Relaxed structures: Si0.1875Ge0.71875Sn0.09375/Ge on Ge(001)

Each layer is strained to the substrate's lattice, and an alloy is one quasirandom cell.

Bulk Si0.1875Ge0.71875Sn0.09375, strained in its (001) plane (23 Ge, 6 Si and 3 Sn atoms), relaxed in r2SCAN+rVV10:
32
Lattice="7.9903 0 0 0 7.9903 0 0 0 11.4458" pbc="T T T"
Ge 4.071 0.021 0.689
Ge 7.915 0.015 0.677
Ge 0.016 3.986 0.755
Ge 3.982 3.981 0.761
Ge 5.998 0.004 2.191
Ge 2.016 4.004 2.188
Ge 5.975 3.993 2.183
Sn 1.991 7.986 2.196
Si 5.994 2.008 3.583
Si 2.014 5.894 3.64
Si 5.974 5.984 3.565
Ge 1.985 2.097 3.658
Si 7.961 2.09 4.914
Ge 7.974 5.893 4.915
Ge 4.01 1.979 5.016
Ge 4.005 6.005 5.016
Sn 0.036 0.028 6.4
Si 3.955 0.011 6.429
Ge 3.999 3.98 6.418
Ge 7.988 3.953 6.388
Ge 5.878 0.09 7.829
Ge 5.999 3.91 7.772
Si 2.108 0 7.91
Ge 1.997 3.988 7.852
Ge 2.021 1.979 9.293
Ge 5.974 2.029 9.285
Ge 2.022 6.007 9.299
Sn 5.982 5.967 9.282
Ge 4.008 2.029 10.734
Ge 7.98 2.008 10.705
Ge 0.074 5.987 10.778
Ge 3.932 5.968 10.811

A superlattice of the two layers (82 Ge, 10 Si and 4 Sn atoms), relaxed in r2SCAN:
96
Lattice="7.9903 0 0 0 7.9903 0 0 0 34.1187" pbc="T T T"
Ge 4.095 0.002 0.689
Ge 4.01 4.003 0.734
Ge 7.882 7.984 0.679
Ge 7.971 4.01 0.788
Ge 5.995 0.005 2.22
Ge 2.025 4.034 2.16
Ge 5.959 3.995 2.218
Sn 1.988 7.956 2.166
Si 5.991 2.007 3.606
Ge 1.988 2.095 3.612
Si 2.017 5.894 3.65
Si 5.968 5.986 3.589
Si 7.976 2.09 4.906
Ge 7.977 5.892 4.925
Ge 3.996 1.976 5.014
Ge 4.001 6.008 5.032
Sn 0.043 0.032 6.408
Si 3.95 0.014 6.436
Ge 0.005 3.948 6.391
Ge 3.995 3.976 6.42
Ge 5.874 0.091 7.835
Ge 6 3.906 7.773
Si 2.114 0 7.922
Ge 2.001 3.987 7.861
Ge 2.028 1.979 9.301
Ge 5.973 2.029 9.293
Ge 2.031 6.005 9.308
Sn 5.98 5.963 9.293
Ge 7.986 2.001 10.702
Ge 4.01 2.035 10.753
Ge 0.083 5.99 10.781
Ge 3.932 5.956 10.838
Ge 4.072 0.022 12.144
Ge 7.929 0.018 12.13
Ge 0.027 3.98 12.187
Ge 3.977 3.972 12.259
Ge 6.006 0.004 13.631
Ge 6.016 3.988 13.636
Sn 1.999 0.008 13.665
Ge 1.982 3.987 13.676
Si 6.029 1.999 15.029
Si 6.003 5.987 15
Si 1.995 5.9 15.099
Ge 1.967 2.085 15.178
Ge 4.022 5.966 16.403
Ge 7.969 5.971 16.414
Ge 4.06 2.017 16.45
Si 7.933 2.013 16.458
Ge 7.976 0.016 17.809
Ge 7.95 3.973 17.849
Ge 4.007 7.977 17.825
Ge 4.034 4.003 17.872
Ge 1.993 0.002 19.229
Ge 1.991 3.99 19.235
Ge 5.998 4.002 19.309
Ge 5.996 7.982 19.255
Ge 1.997 1.995 20.661
Ge 5.991 1.985 20.684
Ge 1.989 5.993 20.653
Ge 5.998 6.005 20.697
Ge 0.003 1.993 22.091
Ge 3.989 1.993 22.091
Ge 0.008 5.997 22.099
Ge 3.984 5.997 22.085
Ge 0.003 0.002 23.515
Ge 0.001 3.994 23.509
Ge 3.99 3.997 23.503
Ge 3.987 7.989 23.51
Ge 1.997 0.001 24.928
Ge 5.989 0 24.926
Ge 1.997 3.996 24.927
Ge 5.989 3.997 24.925
Ge 1.997 1.996 26.34
Ge 5.988 1.998 26.346
Ge 1.996 5.997 26.342
Ge 5.989 5.994 26.348
Ge 0.003 1.997 27.757
Ge 3.986 1.995 27.762
Ge 0.003 5.997 27.76
Ge 3.987 5.999 27.765
Ge 0.001 0.004 29.181
Ge 3.988 0.004 29.191
Ge 0.012 3.996 29.168
Ge 3.977 3.995 29.17
Ge 5.99 3.994 30.549
Ge 1.989 0.003 30.615
Ge 5.995 0.007 30.598
Ge 1.994 3.998 30.615
Ge 1.989 2 32.041
Ge 5.996 2.027 31.99
Ge 1.992 5.997 32.041
Ge 5.992 5.969 31.971
Ge 4.017 2.013 33.423
Ge 7.962 2.026 33.446
Ge 4.027 5.987 33.416
Ge 7.951 5.971 33.425
